Relaxed structures from a DFT study of octafluorocyclobutane adsorbed on Si(111), with one H on each top Si atom

They can include metastable forms and reference structures, such as a clean host or a free molecule. Learned potentials proposed many of the starting structures, and made any amorphous part.

A slab (C4F8H18Si54), relaxed in r2SCAN+rVV10 with the first 27 atoms held:
84
Lattice="11.531 0 0 -5.7655 9.9862 0 0 0 31" pbc="T T F"
H 1.922 1.11 5
H 5.766 1.11 5
H 9.609 1.11 5
H 0 4.438 5
H 3.844 4.438 5
H 7.687 4.438 5
H -1.922 7.767 5
H 1.922 7.767 5
H 5.766 7.767 5
Si 1.922 1.11 6.496
Si 5.766 1.11 6.496
Si 9.609 1.11 6.496
Si 0 4.438 6.496
Si 3.844 4.438 6.496
Si 7.687 4.438 6.496
Si -1.922 7.767 6.496
Si 1.922 7.767 6.496
Si 5.766 7.767 6.496
Si 0 0 7.28
Si 3.844 0 7.28
Si 7.687 0 7.28
Si -1.922 3.329 7.28
Si 1.922 3.329 7.28
Si 5.766 3.329 7.28
Si -3.844 6.657 7.28
Si 0 6.657 7.28
Si 3.844 6.657 7.28
Si 0 0 9.629
Si 3.845 -0.001 9.629
Si 7.688 0 9.63
Si -1.922 3.328 9.629
Si 1.923 3.328 9.629
Si 5.766 3.328 9.63
Si -3.842 6.657 9.628
Si 0 6.658 9.627
Si 3.845 6.657 9.629
Si 0 2.219 10.416
Si 3.845 2.217 10.417
Si 7.688 2.219 10.419
Si -1.92 5.547 10.415
Si 1.922 5.548 10.412
Si 5.768 5.548 10.416
Si -3.842 8.875 10.413
Si 0.002 8.876 10.417
Si 3.845 8.876 10.417
Si 0.001 2.218 12.767
Si 3.844 2.215 12.769
Si 7.688 2.219 12.773
Si -1.918 5.547 12.766
Si 1.921 5.548 12.762
Si 5.77 5.549 12.768
Si -3.842 8.875 12.763
Si 0.003 8.875 12.769
Si 3.845 8.876 12.768
Si 1.921 1.105 13.528
Si 5.767 1.107 13.534
Si 9.611 1.109 13.531
Si 0.004 4.437 13.53
Si 3.845 4.438 13.512
Si 7.692 4.44 13.531
Si -1.92 7.766 13.528
Si 1.925 7.764 13.531
Si 5.769 7.768 13.529
H 1.912 1.094 15.023
H 5.764 1.099 15.029
H 9.613 1.108 15.027
H 0.006 4.438 15.026
H 3.836 4.445 15.001
H 7.703 4.449 15.026
H -1.922 7.766 15.024
H 1.926 7.759 15.027
H 5.775 7.776 15.024
F 5.766 3.461 16.778
F 3.264 2.567 16.909
F 4.873 5.96 17
F 2.364 5.066 17.157
C 5.155 3.72 17.938
C 3.676 3.188 18.017
C 4.631 5.199 18.071
C 3.151 4.666 18.159
F 5.923 3.329 18.958
F 3.435 2.426 19.087
F 5.045 5.82 19.177
F 2.562 4.914 19.331

A slab (C4F8H18Si54), relaxed in r2SCAN+rVV10 with the first 27 atoms held:
84
Lattice="11.531 0 0 -5.7655 9.9862 0 0 0 31" pbc="T T F"
H 1.922 1.11 5
H 5.766 1.11 5
H 9.609 1.11 5
H 0 4.438 5
H 3.844 4.438 5
H 7.687 4.438 5
H -1.922 7.767 5
H 1.922 7.767 5
H 5.766 7.767 5
Si 1.922 1.11 6.496
Si 5.766 1.11 6.496
Si 9.609 1.11 6.496
Si 0 4.438 6.496
Si 3.844 4.438 6.496
Si 7.687 4.438 6.496
Si -1.922 7.767 6.496
Si 1.922 7.767 6.496
Si 5.766 7.767 6.496
Si 0 0 7.28
Si 3.844 0 7.28
Si 7.687 0 7.28
Si -1.922 3.329 7.28
Si 1.922 3.329 7.28
Si 5.766 3.329 7.28
Si -3.844 6.657 7.28
Si 0 6.657 7.28
Si 3.844 6.657 7.28
Si 0.001 -0.001 9.629
Si 3.844 0 9.63
Si 7.688 -0.001 9.629
Si -1.921 3.328 9.629
Si 1.923 3.328 9.629
Si 5.767 3.328 9.63
Si -3.844 6.657 9.629
Si 0.001 6.659 9.627
Si 3.844 6.657 9.628
Si 0.002 2.219 10.415
Si 3.845 2.219 10.418
Si 7.689 2.217 10.419
Si -1.919 5.548 10.412
Si 1.921 5.548 10.414
Si 5.765 5.547 10.416
Si -3.842 8.876 10.417
Si 0.001 8.877 10.418
Si 3.845 8.875 10.414
Si 0.003 2.218 12.766
Si 3.846 2.219 12.771
Si 7.691 2.215 12.772
Si -1.918 5.548 12.762
Si 1.92 5.548 12.764
Si 5.764 5.548 12.767
Si -3.842 8.875 12.769
Si 0 8.877 12.77
Si 3.845 8.874 12.764
Si 1.924 1.108 13.531
Si 5.768 1.109 13.535
Si 9.616 1.105 13.528
Si 0.001 4.437 13.529
Si 3.841 4.44 13.529
Si 7.69 4.439 13.514
Si -1.921 7.764 13.531
Si 1.924 7.766 13.528
Si 5.767 7.766 13.531
H 1.922 1.109 15.027
H 5.767 1.104 15.031
H 9.63 1.093 15.023
H 0.001 4.438 15.025
H 3.826 4.449 15.023
H 7.7 4.451 15.003
H -1.922 7.758 15.028
H 1.927 7.764 15.024
H 5.764 7.768 15.026
F 8.084 2.393 16.83
F 5.73 3.629 16.791
F 6.949 5.974 17.127
F -2.22 4.735 17.164
C 7.777 3.011 17.974
C 6.383 3.742 17.951
C 7.105 5.128 18.148
C 8.5 4.396 18.17
F 7.929 2.174 19.003
F 5.58 3.405 18.964
F -2.387 4.505 19.335
F 6.799 5.734 19.297

A slab (C4F8H18Si54), relaxed in r2SCAN+rVV10 with the first 27 atoms held:
84
Lattice="11.531 0 0 -5.7655 9.9862 0 0 0 31" pbc="T T F"
H 1.922 1.11 5
H 5.766 1.11 5
H 9.609 1.11 5
H 0 4.438 5
H 3.844 4.438 5
H 7.687 4.438 5
H -1.922 7.767 5
H 1.922 7.767 5
H 5.766 7.767 5
Si 1.922 1.11 6.496
Si 5.766 1.11 6.496
Si 9.609 1.11 6.496
Si 0 4.438 6.496
Si 3.844 4.438 6.496
Si 7.687 4.438 6.496
Si -1.922 7.767 6.496
Si 1.922 7.767 6.496
Si 5.766 7.767 6.496
Si 0 0 7.28
Si 3.844 0 7.28
Si 7.687 0 7.28
Si -1.922 3.329 7.28
Si 1.922 3.329 7.28
Si 5.766 3.329 7.28
Si -3.844 6.657 7.28
Si 0 6.657 7.28
Si 3.844 6.657 7.28
Si 0 0 9.629
Si 3.843 0.001 9.63
Si 7.688 0.001 9.629
Si -1.922 3.329 9.628
Si 1.922 3.329 9.629
Si 5.765 3.329 9.631
Si 0.001 6.658 9.626
Si 3.845 6.657 9.63
Si 7.686 6.657 9.629
Si 0 2.219 10.414
Si 3.843 2.219 10.421
Si 7.688 2.22 10.418
Si -1.92 5.549 10.412
Si 1.922 5.548 10.414
Si 5.766 5.547 10.421
Si -3.843 8.876 10.415
Si 0.001 8.876 10.411
Si 3.844 8.876 10.417
Si -0.002 2.22 12.765
Si 3.84 2.219 12.775
Si 7.69 2.221 12.77
Si 1.921 5.55 12.765
Si 5.766 5.546 12.774
Si -1.918 5.551 12.761
Si -3.844 8.876 12.766
Si 0.001 8.875 12.76
Si 3.844 8.877 12.769
Si 1.917 1.107 13.529
Si 5.767 1.107 13.519
Si 9.61 1.109 13.531
Si 0.001 4.439 13.527
Si 3.84 4.44 13.533
Si 7.696 4.442 13.528
Si -1.92 7.769 13.528
Si 1.921 7.768 13.529
Si 5.766 7.767 13.532
H 1.901 1.101 15.023
H 5.772 1.085 15.009
H 9.614 1.11 15.027
H 0 4.439 15.023
H 3.823 4.45 15.027
H 7.72 4.453 15.022
H -1.916 7.769 15.024
H 1.917 7.77 15.025
H 5.768 7.769 15.028
F 5.869 3.421 16.647
F 3.778 1.797 16.862
F 7.495 1.381 17.155
F -0.366 9.739 17.397
C 5.715 2.895 17.866
C 4.474 1.937 17.995
C 6.68 1.689 18.168
C 5.438 0.731 18.306
F 5.75 3.859 18.789
F 3.654 2.247 19.001
F 7.381 1.83 19.295
F 5.285 0.225 19.532

A slab (C4F8H18Si54), relaxed in r2SCAN+rVV10 with the first 27 atoms held:
84
Lattice="11.531 0 0 -5.7655 9.9862 0 0 0 31" pbc="T T F"
H 1.922 1.11 5
H 5.766 1.11 5
H 9.609 1.11 5
H 0 4.438 5
H 3.844 4.438 5
H 7.687 4.438 5
H -1.922 7.767 5
H 1.922 7.767 5
H 5.766 7.767 5
Si 1.922 1.11 6.496
Si 5.766 1.11 6.496
Si 9.609 1.11 6.496
Si 0 4.438 6.496
Si 3.844 4.438 6.496
Si 7.687 4.438 6.496
Si -1.922 7.767 6.496
Si 1.922 7.767 6.496
Si 5.766 7.767 6.496
Si 0 0 7.28
Si 3.844 0 7.28
Si 7.687 0 7.28
Si -1.922 3.329 7.28
Si 1.922 3.329 7.28
Si 5.766 3.329 7.28
Si -3.844 6.657 7.28
Si 0 6.657 7.28
Si 3.844 6.657 7.28
Si 0 0 9.629
Si 3.844 0.001 9.63
Si 7.688 0 9.629
Si -1.921 3.329 9.629
Si 1.923 3.328 9.63
Si 5.766 3.328 9.63
Si -3.842 6.659 9.628
Si -0.001 6.658 9.627
Si 3.844 6.658 9.629
Si 0.001 2.219 10.415
Si 3.845 2.218 10.423
Si 7.689 2.219 10.416
Si -1.921 5.548 10.416
Si 1.921 5.548 10.412
Si 5.769 5.548 10.411
Si -3.843 8.877 10.417
Si 0.001 8.876 10.415
Si 3.845 8.876 10.417
Si 0.001 2.219 12.767
Si 3.846 2.215 12.779
Si 7.69 2.219 12.767
Si -1.921 5.548 12.767
Si 1.918 5.549 12.761
Si 5.772 5.55 12.76
Si -3.843 8.877 12.768
Si 0.002 8.875 12.766
Si 3.845 8.876 12.769
Si 1.919 1.108 13.534
Si 5.773 1.105 13.532
Si 9.611 1.109 13.53
Si 0.001 4.437 13.53
Si 3.846 4.444 13.507
Si 7.689 4.437 13.53
Si -1.92 7.766 13.53
Si 1.924 7.765 13.53
Si 5.767 7.765 13.53
H 1.905 1.102 15.029
H 5.789 1.093 15.026
H 9.611 1.11 15.026
H -0.001 4.438 15.025
H 7.689 4.441 15.026
H 3.85 4.479 14.997
H -1.919 7.767 15.026
H 1.924 7.759 15.026
H 5.767 7.758 15.026
F 3.823 2.15 16.791
F 5.481 3.584 16.881
F 2.153 4.235 17.008
C 4.345 3.19 17.455
F 3.798 5.541 17.64
C 3.274 4.311 17.724
C 4.429 2.922 19
C 3.157 3.817 19.211
F 4.315 1.649 19.376
F 2.054 3.084 19.409
F 5.523 3.47 19.543
F 3.257 4.76 20.147
